Relaxed structures from a DFT study of these cases:
- Sn in place of one Ir atom 0.6 Å below the Si-terminated IrSi(011) surface; axes b < a < c
- Sn in place of one Ir atom 0.8 Å below the Si-terminated IrSi(011) surface; axes b < a < c
- Sn in place of one Ir atom 3.5 Å below the Si-terminated IrSi(011) surface; axes b < a < c

They can include metastable forms, forms that only their symmetry keeps from distorting, and reference structures, such as a clean host or a free molecule. Many lattices were held, and may come from another functional. Learned potentials proposed many of the starting structures, and made any amorphous part.

A slab (31 Ir, 32 Si and 1 Sn atoms), relaxed in rev-vdW-DF2 with the first 20 atoms held:
64
Lattice="9.0045 0 0 -2.1388 8.7468 0 0 0 24.1" pbc="T T F"
Si 1.628 0.965 5.5
Si 7.384 2.563 5.5
Si 5.061 5.339 5.5
Si 1.812 6.936 5.5
Ir 3.87 0.513 6.288
Ir 8.356 0.492 6.288
Ir 2.784 4.865 6.288
Ir 7.303 4.887 6.288
Ir 0.675 2.987 6.55
Ir 5.194 3.008 6.55
Ir -0.377 7.381 6.55
Ir 4.108 7.36 6.55
Si 6.166 0.937 7.338
Si 2.918 2.535 7.338
Si 0.594 5.311 7.338
Si 6.351 6.908 7.338
Si 2.835 0.018 8.418
Si 8.591 1.615 8.418
Si 6.268 4.391 8.418
Si 3.02 5.989 8.418
Ir -0.487 3.925 9.24
Ir 4 3.912 9.233
Ir -1.567 8.29 9.235
Ir 2.949 8.306 9.195
Ir 1.885 2.039 9.463
Ir 6.413 2.056 9.476
Ir 0.849 6.413 9.462
Ir 5.325 6.408 9.454
Si 4.146 1.579 10.235
Si -1.433 5.949 10.244
Si 1.808 4.35 10.282
Si 5.236 8.721 10.255
Si 0.802 0.674 11.346
Si 4.244 5.045 11.34
Si 1.932 7.801 11.323
Si 7.497 3.443 11.364
Ir -0.356 7.339 12.087
Ir 4.15 7.343 12.141
Ir 0.71 2.963 12.2
Ir 5.198 3.004 12.176
Ir 3.137 1.068 12.325
Ir 7.598 1.097 12.37
Ir 2.051 5.454 12.436
Ir 6.535 5.486 12.369
Si 5.343 0.63 13.198
Si 3.014 3.376 13.174
Si -0.218 5.052 13.24
Si 6.46 7.779 13.155
Si 5.709 4.038 14.28
Si 3.22 6.685 14.275
Si 0.04 8.322 14.275
Si -0.267 2.309 14.351
Ir 2.154 2.014 14.906
Ir 6.465 1.893 15.107
Ir 1.056 6.198 15.242
Ir 5.438 6.233 15.17
Ir 4.369 0.029 15.272
Ir 8.929 0.029 15.251
Ir 7.861 4.414 15.324
Si 1.112 3.898 15.803
Si 4.485 8.327 15.837
Si 4.249 2.346 15.939
Si -1.198 6.751 15.897
Sn 3.641 5.004 16.74

A slab (31 Ir, 32 Si and 1 Sn atoms), relaxed in rev-vdW-DF2 with the first 20 atoms held:
64
Lattice="9.0045 0 0 -2.1388 8.7468 0 0 0 24.1" pbc="T T F"
Si 1.628 0.965 5.5
Si 7.384 2.563 5.5
Si 5.061 5.339 5.5
Si 1.812 6.936 5.5
Ir 3.87 0.513 6.288
Ir 8.356 0.492 6.288
Ir 2.784 4.865 6.288
Ir 7.303 4.887 6.288
Ir 0.675 2.987 6.55
Ir 5.194 3.008 6.55
Ir -0.377 7.381 6.55
Ir 4.108 7.36 6.55
Si 6.166 0.937 7.338
Si 2.918 2.535 7.338
Si 0.594 5.311 7.338
Si 6.351 6.908 7.338
Si 2.835 0.018 8.418
Si 8.591 1.615 8.418
Si 6.268 4.391 8.418
Si 3.02 5.989 8.418
Ir -0.484 3.934 9.209
Ir 4.006 3.91 9.231
Ir -1.565 8.297 9.249
Ir 2.946 8.309 9.194
Ir 1.883 2.041 9.47
Ir 6.418 2.054 9.464
Ir 0.858 6.423 9.466
Ir 5.325 6.417 9.467
Si 4.147 1.571 10.227
Si -1.41 5.958 10.224
Si 1.805 4.343 10.29
Si 5.225 8.729 10.296
Si 7.526 3.411 11.335
Si 4.235 5.058 11.326
Si 1.972 7.798 11.345
Si 0.813 0.665 11.361
Ir 5.207 2.987 12.122
Ir -0.327 7.323 12.139
Ir 4.184 7.336 12.219
Ir 3.138 1.076 12.329
Ir 0.719 2.958 12.253
Ir 6.541 5.47 12.31
Ir 7.623 1.089 12.435
Ir 2.081 5.44 12.419
Si 5.349 0.625 13.209
Si 3.046 3.387 13.166
Si -0.247 5.012 13.199
Si 6.477 7.753 13.161
Si 5.724 4.053 14.185
Si -0.021 8.478 14.275
Si -0.287 2.384 14.407
Si 3.195 6.603 14.357
Ir 2.124 2.109 14.913
Ir 0.915 6.255 14.986
Ir 5.435 6.249 15.08
Ir 8.865 0.089 15.235
Ir 6.447 1.938 15.152
Ir 4.359 0.042 15.26
Ir 7.821 4.45 15.436
Si 1.173 4.069 15.76
Si 4.195 2.343 15.923
Si -1.213 6.847 15.86
Si 4.442 8.304 15.868
Sn 5.608 4.38 17.121

A slab (31 Ir, 32 Si and 1 Sn atoms), relaxed in rev-vdW-DF2 with the first 20 atoms held:
64
Lattice="9.0045 0 0 -2.1388 8.7468 0 0 0 24.1" pbc="T T F"
Si 1.628 0.965 5.5
Si 7.384 2.563 5.5
Si 5.061 5.339 5.5
Si 1.812 6.936 5.5
Ir 3.87 0.513 6.288
Ir 8.356 0.492 6.288
Ir 2.784 4.865 6.288
Ir 7.303 4.887 6.288
Ir 0.675 2.987 6.55
Ir 5.194 3.008 6.55
Ir -0.377 7.381 6.55
Ir 4.108 7.36 6.55
Si 6.166 0.937 7.338
Si 2.918 2.535 7.338
Si 0.594 5.311 7.338
Si 6.351 6.908 7.338
Si 2.835 0.018 8.418
Si 8.591 1.615 8.418
Si 6.268 4.391 8.418
Si 3.02 5.989 8.418
Ir -0.491 3.929 9.242
Ir 3.999 3.913 9.248
Ir -1.561 8.275 9.244
Ir 2.952 8.306 9.233
Ir 5.322 6.402 9.442
Ir 1.889 2.027 9.456
Ir 6.408 2.065 9.461
Ir 0.842 6.42 9.477
Si 4.142 1.593 10.247
Si 1.797 4.335 10.237
Si -1.448 5.952 10.249
Si 5.249 8.73 10.228
Si 0.774 0.688 11.348
Si 1.853 7.828 11.327
Si 7.454 3.465 11.357
Si 4.223 5.042 11.353
Ir 4.117 7.385 12.043
Ir 0.696 3.014 12.119
Ir -0.398 7.361 12.125
Ir 5.194 2.995 12.193
Ir 3.08 1.118 12.34
Ir 7.598 1.119 12.337
Ir 1.998 5.528 12.356
Ir 6.49 5.496 12.37
Si 5.322 0.64 13.105
Si 2.965 3.444 13.184
Si -0.245 5.082 13.155
Si 6.372 7.775 13.184
Si 3.128 6.781 14.216
Si -0.079 8.437 14.238
Si -0.339 2.426 14.272
Si 5.492 4.144 14.335
Ir 6.374 1.935 14.933
Ir 1.999 2.021 15.006
Ir 5.413 6.401 15.128
Ir 4.226 0.052 15.193
Ir 8.888 0.133 15.232
Ir 7.811 4.616 15.229
Ir 3.169 4.591 15.293
Si 4.211 2.465 15.829
Si 4.393 8.432 15.785
Si 0.93 3.923 15.86
Si -1.444 6.814 16.091
Sn 1.386 6.647 16.687

A slab (31 Ir, 32 Si and 1 Sn atoms), relaxed in rev-vdW-DF2 with the first 20 atoms held:
64
Lattice="9.0045 0 0 -2.1388 8.7468 0 0 0 24.1" pbc="T T F"
Si 1.628 0.965 5.5
Si 7.384 2.563 5.5
Si 5.061 5.339 5.5
Si 1.812 6.936 5.5
Ir 3.87 0.513 6.288
Ir 8.356 0.492 6.288
Ir 2.784 4.865 6.288
Ir 7.303 4.887 6.288
Ir 0.675 2.987 6.55
Ir 5.194 3.008 6.55
Ir -0.377 7.381 6.55
Ir 4.108 7.36 6.55
Si 6.166 0.937 7.338
Si 2.918 2.535 7.338
Si 0.594 5.311 7.338
Si 6.351 6.908 7.338
Si 2.835 0.018 8.418
Si 8.591 1.615 8.418
Si 6.268 4.391 8.418
Si 3.02 5.989 8.418
Ir -0.489 3.936 9.187
Ir -1.559 8.284 9.243
Ir 2.948 8.306 9.229
Ir 4.004 3.922 9.254
Ir 6.419 2.053 9.443
Ir 1.89 2.044 9.46
Ir 0.858 6.419 9.468
Ir 5.322 6.414 9.48
Si 4.147 1.582 10.235
Si -1.414 5.949 10.216
Si 1.791 4.348 10.278
Si 5.239 8.739 10.297
Si 0.826 0.681 11.341
Si 7.542 3.427 11.331
Si 4.243 5.048 11.365
Si 1.964 7.793 11.357
Ir 5.249 2.953 12.111
Ir -0.321 7.338 12.112
Ir 0.755 2.981 12.183
Ir 4.182 7.342 12.241
Ir 6.553 5.458 12.304
Ir 3.125 1.103 12.362
Ir 7.677 1.086 12.427
Ir 2.04 5.498 12.447
Si 3.042 3.397 13.132
Si 6.496 7.74 13.123
Si 5.364 0.651 13.169
Si -0.226 5.059 13.177
Si 5.569 4.092 14.245
Si 0.024 8.426 14.205
Si -0.267 2.449 14.336
Si 2.935 6.795 14.399
Ir 5.387 6.422 14.9
Ir 6.457 1.912 14.995
Ir 1.989 2.014 15.136
Ir 8.919 0.126 15.194
Ir 3.255 4.537 15.171
Ir 4.248 0.114 15.313
Ir 7.81 4.579 15.256
Si 4.325 2.537 15.84
Si 1.014 4.108 15.812
Si 4.411 8.39 15.826
Si -1.547 6.73 16.044
Sn 2.131 0.101 17.127

A slab (31 Ir, 32 Si and 1 Sn atoms), relaxed in rev-vdW-DF2 with the first 20 atoms held:
64
Lattice="9.0045 0 0 -2.1388 8.7468 0 0 0 24.1" pbc="T T F"
Si 1.628 0.965 5.5
Si 7.384 2.563 5.5
Si 5.061 5.339 5.5
Si 1.812 6.936 5.5
Ir 3.87 0.513 6.288
Ir 8.356 0.492 6.288
Ir 2.784 4.865 6.288
Ir 7.303 4.887 6.288
Ir 0.675 2.987 6.55
Ir 5.194 3.008 6.55
Ir -0.377 7.381 6.55
Ir 4.108 7.36 6.55
Si 6.166 0.937 7.338
Si 2.918 2.535 7.338
Si 0.594 5.311 7.338
Si 6.351 6.908 7.338
Si 2.835 0.018 8.418
Si 8.591 1.615 8.418
Si 6.268 4.391 8.418
Si 3.02 5.989 8.418
Ir -0.487 3.923 9.21
Ir 4.009 3.943 9.217
Ir -1.571 8.282 9.174
Ir 2.924 8.32 9.206
Ir 1.92 2.026 9.505
Ir 6.463 2.035 9.489
Ir 0.83 6.407 9.477
Ir 5.315 6.417 9.46
Si 4.216 1.662 10.128
Si 1.797 4.319 10.325
Si -1.441 5.926 10.322
Si 5.225 8.684 10.306
Si 0.786 0.481 11.3
Si 2.183 7.481 11.282
Si 7.696 3.338 11.404
Si 4.41 4.911 11.382
Ir 0.938 2.786 12.338
Ir 5.312 2.797 12.275
Ir -0.113 7.336 12.282
Ir 7.753 1.002 12.428
Ir 4.325 7.194 12.358
Sn 3.115 1.05 12.535
Ir 6.764 5.334 12.492
Ir 2.138 5.367 12.455
Si -0.063 4.862 13.348
Si 6.652 7.681 13.309
Si 3.239 3.531 13.406
Si 5.701 0.49 13.473
Si -0.056 2.178 14.494
Si 5.785 3.837 14.48
Si 3.36 6.551 14.51
Si 0.145 8.145 14.617
Ir 2.301 1.814 15.05
Ir 5.694 6.175 15.137
Ir 1.126 6.06 15.244
Ir 6.72 1.691 15.299
Ir -1.001 4.226 15.437
Ir 2.396 8.631 15.429
Ir -2.036 8.671 15.435
Ir 3.568 4.327 15.549
Si 4.518 2.217 16.025
Si 1.267 3.776 16.015
Si 4.678 8.138 16.035
Si -1.103 6.545 16.05

A slab (31 Ir, 32 Si and 1 Sn atoms), relaxed in rev-vdW-DF2 with the first 20 atoms held:
64
Lattice="9.0045 0 0 -2.1388 8.7468 0 0 0 24.1" pbc="T T F"
Si 1.628 0.965 5.5
Si 7.384 2.563 5.5
Si 5.061 5.339 5.5
Si 1.812 6.936 5.5
Ir 3.87 0.513 6.288
Ir 8.356 0.492 6.288
Ir 2.784 4.865 6.288
Ir 7.303 4.887 6.288
Ir 0.675 2.987 6.55
Ir 5.194 3.008 6.55
Ir -0.377 7.381 6.55
Ir 4.108 7.36 6.55
Si 6.166 0.937 7.338
Si 2.918 2.535 7.338
Si 0.594 5.311 7.338
Si 6.351 6.908 7.338
Si 2.835 0.018 8.418
Si 8.591 1.615 8.418
Si 6.268 4.391 8.418
Si 3.02 5.989 8.418
Ir -0.472 3.918 9.215
Ir -1.555 8.284 9.239
Ir 4.01 3.953 9.295
Ir 2.916 8.342 9.278
Ir 6.415 2.051 9.441
Ir 0.835 6.42 9.38
Ir 1.919 2.064 9.492
Ir 5.305 6.444 9.48
Si 7.541 5.889 10.187
Si 7.389 0.015 10.337
Si 4.14 1.623 10.304
Si 1.808 4.404 10.366
Si 0.895 0.727 11.291
Si 7.543 3.383 11.344
Si 2.004 7.524 11.287
Si 4.275 5.052 11.415
Ir -0.326 7.297 11.816
Ir 5.197 2.815 12.101
Ir 0.825 2.975 12.206
Ir 6.577 5.398 12.348
Ir 4.169 7.386 12.346
Ir 7.778 1.078 12.48
Ir 2.137 5.438 12.614
Si 3.088 3.228 13.237
Si 6.579 7.724 13.176
Si -0.161 5.062 13.262
Si 5.531 0.773 13.351
Sn 0.386 8.614 13.854
Si 5.723 4.034 14.29
Si -0.035 2.427 14.409
Si 3.259 6.807 14.511
Ir 5.609 6.403 14.983
Ir 6.696 1.931 15.196
Ir 3.477 4.491 15.238
Ir 0.089 0.139 15.301
Ir -1.054 4.455 15.346
Ir 2.197 2.021 15.369
Ir 1.069 6.35 15.4
Ir 4.564 0.132 15.546
Si -1.213 6.751 15.882
Si 4.548 2.545 15.962
Si 1.192 4.06 16.027
Si 4.71 8.38 15.996
Si 0.193 8.624 16.658
